Relaxed structures: C2/c BiO2(100) on P-31m BaSb2O6(10-12)

2 cells of BiO2(100) on 1 of BaSb2O6(10-12), with [010] along [1-210]; the film is strained by +2.9% and −2.4% in the plane and −0.2% along its normal. The learned potential PET-MAD placed the film on the substrate, for up to three pairs of terminations. DFT then relaxed up to 6 Å on each side of the interface, with the rest of the substrate held and the rest of the film rigid, and the same atoms of each slab alone.

The interface (8 Ba, 32 Bi, 112 O and 16 Sb atoms), relaxed in r2SCAN+rVV10:
168
Lattice="5.3134 0 0 0 10.8561 0 0 0 56" pbc="T T F"
O 3.589 7.866 6.834
O 2.026 0.107 7.068
Sb 2.525 9.164 7.618
O 4.271 1.929 7.861
Ba 2.63 5.605 8.113
O 1.647 2.902 8.431
O 1.196 8.096 8.384
Sb 2.659 1.177 8.696
O 3.315 10.125 9.127
O 4.701 4.423 9.389
Sb 5.296 2.485 9.467
O 1.019 0.794 9.77
O 3.656 1.75 10.354
O 1.655 5.806 10.424
Ba 0.086 9.241 10.473
O 4.281 6.736 10.952
Sb 5.306 5.031 11.214
O 0.608 3.155 11.277
O 2.041 8.22 11.925
Sb 2.66 6.333 12.06
O 3.678 4.64 12.309
O 4.292 9.729 12.85
Ba 2.657 2.208 12.862
O 1.021 5.542 12.874
O 1.636 10.632 13.415
Sb 2.657 8.936 13.676
O 3.271 7.041 13.812
O 4.699 1.275 14.353
Sb 0 10.236 14.489
O 1.021 8.541 14.75
O 1.636 2.774 15.291
Ba 0 6.109 15.303
O 3.678 9.443 15.315
O 4.292 3.677 15.855
Sb 0 1.981 16.116
O 0.615 0.086 16.253
O 2.042 5.176 16.794
Sb 2.657 3.281 16.93
O 3.678 1.585 17.191
O 4.292 6.675 17.732
Ba 2.657 10.01 17.744
O 1.021 2.488 17.756
O 1.636 7.578 18.296
Sb 2.657 5.882 18.557
O 3.271 3.987 18.694
O 4.699 9.077 19.234
Sb 0 7.182 19.371
O 1.021 5.486 19.632
Ba 0 3.054 20.184
O 3.678 6.389 20.196
O 1.636 10.576 20.172
O 4.298 0.614 20.749
Sb 0.002 9.776 20.998
O 0.625 7.9 21.134
O 2.087 2.104 21.637
Sb 2.659 0.19 21.801
O 3.671 9.368 22.044
O 4.415 3.571 22.561
O 1.017 10.304 22.662
Ba 2.546 7.126 22.826
O 1.743 4.528 23.093
Sb 2.757 2.823 23.331
O 3.304 0.911 23.56
O 4.548 5.92 24.078
Sb 0.116 4.177 24.176
O 1.182 2.503 24.53
O 3.862 3.194 24.958
O 3.923 8.233 25.079
Ba 5.227 0.305 25.272
O 1.331 7.617 25.366
O 0.723 4.995 25.861
Sb 5.008 6.783 25.855
Bi 2.628 8.91 26.669
Bi 2.66 3.751 26.881
O 3.675 5.84 27.097
O 3.634 0.171 27.315
O 4.739 8.219 27.438
O 4.621 3.044 27.565
O 1.184 10.406 28.449
O 1.937 2.283 28.516
O 1.476 4.92 28.522
O 2.049 7.778 28.515
Bi 2.948 0.575 29.2
Bi 0.238 3.252 29.326
Bi 3.021 6.087 29.279
Bi 0.254 8.774 29.292
O 3.964 4.439 30.144
O 4.704 7.052 30.107
O 3.861 9.737 30.085
O 4.564 1.621 30.185
O 2.055 1.068 31.051
O 1.129 3.779 31.119
O 2.088 6.525 31.079
O 1.125 9.201 31.119
Bi 0.371 0.222 32.183
Bi 2.861 2.937 32.185
Bi 0.371 5.65 32.183
Bi 2.861 8.366 32.185
O 1.173 2.055 33.287
O 2.057 4.769 33.289
O 1.173 7.483 33.287
O 2.057 10.197 33.289
O 3.925 1.492 34.241
O 4.621 4.206 34.243
O 3.925 6.92 34.241
O 4.621 9.634 34.243
Bi 0.288 2.54 35.106
Bi 2.946 5.254 35.106
Bi 0.288 7.968 35.106
Bi 2.946 10.682 35.106
O 1.272 0.876 35.97
O 1.964 3.589 35.972
O 1.272 6.304 35.97
O 1.964 9.017 35.972
O 3.838 0.315 36.92
O 4.71 3.025 36.922
O 3.838 5.743 36.92
O 4.71 8.453 36.922
Bi 3.028 2.136 38.029
Bi 0.204 4.852 38.031
Bi 3.028 7.564 38.029
Bi 0.204 10.28 38.031
O 4.714 1.256 39.136
O 3.83 3.97 39.133
O 4.714 6.684 39.136
O 3.83 9.398 39.133
O 1.965 0.693 40.089
O 1.268 3.407 40.087
O 1.965 6.121 40.089
O 1.268 8.835 40.087
Bi 0.289 1.741 40.952
Bi 2.944 4.455 40.953
Bi 0.289 7.169 40.952
Bi 2.944 9.883 40.953
O 4.621 0.076 41.819
O 3.928 2.791 41.816
O 4.621 5.504 41.819
O 3.928 8.219 41.816
O 1.182 2.23 42.767
O 2.054 4.94 42.769
O 1.182 7.658 42.767
O 2.054 10.368 42.769
Bi 2.861 1.339 43.878
Bi 0.371 4.051 43.876
Bi 2.861 6.767 43.878
Bi 0.371 9.479 43.876
O 1.145 0.495 45.002
O 2.078 3.2 44.98
O 1.145 5.923 45.002
O 2.078 8.629 44.98
O 4.612 2.653 45.869
O 3.86 5.413 45.918
O 4.612 8.081 45.869
O 3.86 10.841 45.918
Bi 0.223 0.985 46.787
Bi 2.988 3.71 46.777
Bi 0.223 6.413 46.787
Bi 2.988 9.138 46.777
O 1.174 4.664 47.517
O 1.174 10.092 47.517
O 1.828 2.166 47.67
O 1.828 7.594 47.67
O 4.81 1.472 48.634
O 3.865 4.111 48.588
O 4.81 6.9 48.634
O 3.865 9.539 48.588
Bi 0.431 3.314 49.13
Bi 0.431 8.742 49.13

The strained slab of C2/c BiO2(100) alone (32 Bi and 64 O atoms), relaxed in r2SCAN+rVV10:
96
Lattice="5.3134 0 0 0 10.8561 0 0 0 35.84" pbc="T T F"
Bi 2.767 3.715 6.845
Bi 2.767 9.143 6.845
O 3.701 0.124 7.327
O 3.701 5.552 7.327
O 4.626 2.902 7.391
O 4.625 8.33 7.391
O 1.381 4.847 8.299
O 1.38 10.275 8.299
O 2.001 2.345 8.426
O 2.002 7.773 8.426
Bi 2.981 0.621 9.168
Bi 0.208 3.31 9.182
Bi 2.981 6.05 9.168
Bi 0.208 8.738 9.182
O 4.639 1.624 10.053
O 3.901 4.376 10.075
O 4.639 7.052 10.054
O 3.901 9.804 10.075
O 2.044 1.095 10.951
O 1.117 3.809 10.983
O 2.044 6.523 10.951
O 1.117 9.238 10.983
Bi 0.337 0.241 12.073
Bi 2.827 2.957 12.075
Bi 0.337 5.669 12.073
Bi 2.827 8.385 12.075
O 1.139 2.075 13.177
O 2.023 4.788 13.18
O 1.139 7.503 13.177
O 2.023 10.216 13.18
O 3.891 1.512 14.131
O 4.587 4.226 14.133
O 3.891 6.94 14.131
O 4.587 9.654 14.133
Bi 0.254 2.559 14.996
Bi 2.912 5.274 14.996
Bi 0.254 7.987 14.996
Bi 2.912 10.702 14.996
O 1.238 0.896 15.86
O 1.93 3.609 15.862
O 1.238 6.324 15.86
O 1.93 9.037 15.862
O 3.804 0.335 16.81
O 4.676 3.045 16.812
O 3.804 5.763 16.81
O 4.676 8.473 16.812
Bi 2.994 2.156 17.919
Bi 0.17 4.872 17.922
Bi 2.994 7.584 17.919
Bi 0.17 10.3 17.922
O 4.68 1.275 19.026
O 3.796 3.99 19.023
O 4.68 6.703 19.026
O 3.796 9.418 19.023
O 1.931 0.713 19.979
O 1.234 3.427 19.977
O 1.931 6.141 19.979
O 1.234 8.855 19.977
Bi 0.255 1.76 20.842
Bi 2.91 4.474 20.843
Bi 0.255 7.188 20.842
Bi 2.91 9.902 20.843
O 4.587 0.096 21.709
O 3.894 2.811 21.706
O 4.587 5.524 21.709
O 3.894 8.239 21.706
O 1.148 2.249 22.656
O 2.02 4.96 22.659
O 1.148 7.677 22.656
O 2.02 10.388 22.659
Bi 2.827 1.359 23.768
Bi 0.337 4.071 23.766
Bi 2.827 6.787 23.768
Bi 0.337 9.499 23.766
O 1.111 0.514 24.892
O 2.044 3.22 24.87
O 1.111 5.942 24.892
O 2.044 8.648 24.87
O 3.826 0.004 25.808
O 4.578 2.672 25.759
O 3.826 5.432 25.808
O 4.578 8.1 25.759
Bi 0.189 1.004 26.677
Bi 2.954 3.73 26.667
Bi 0.189 6.432 26.677
Bi 2.954 9.158 26.667
O 1.14 4.683 27.407
O 1.14 10.111 27.407
O 1.794 2.185 27.56
O 1.794 7.613 27.56
O 4.776 1.491 28.524
O 3.831 4.13 28.478
O 4.776 6.919 28.524
O 3.831 9.558 28.478
Bi 0.397 3.333 29.02
Bi 0.397 8.761 29.02
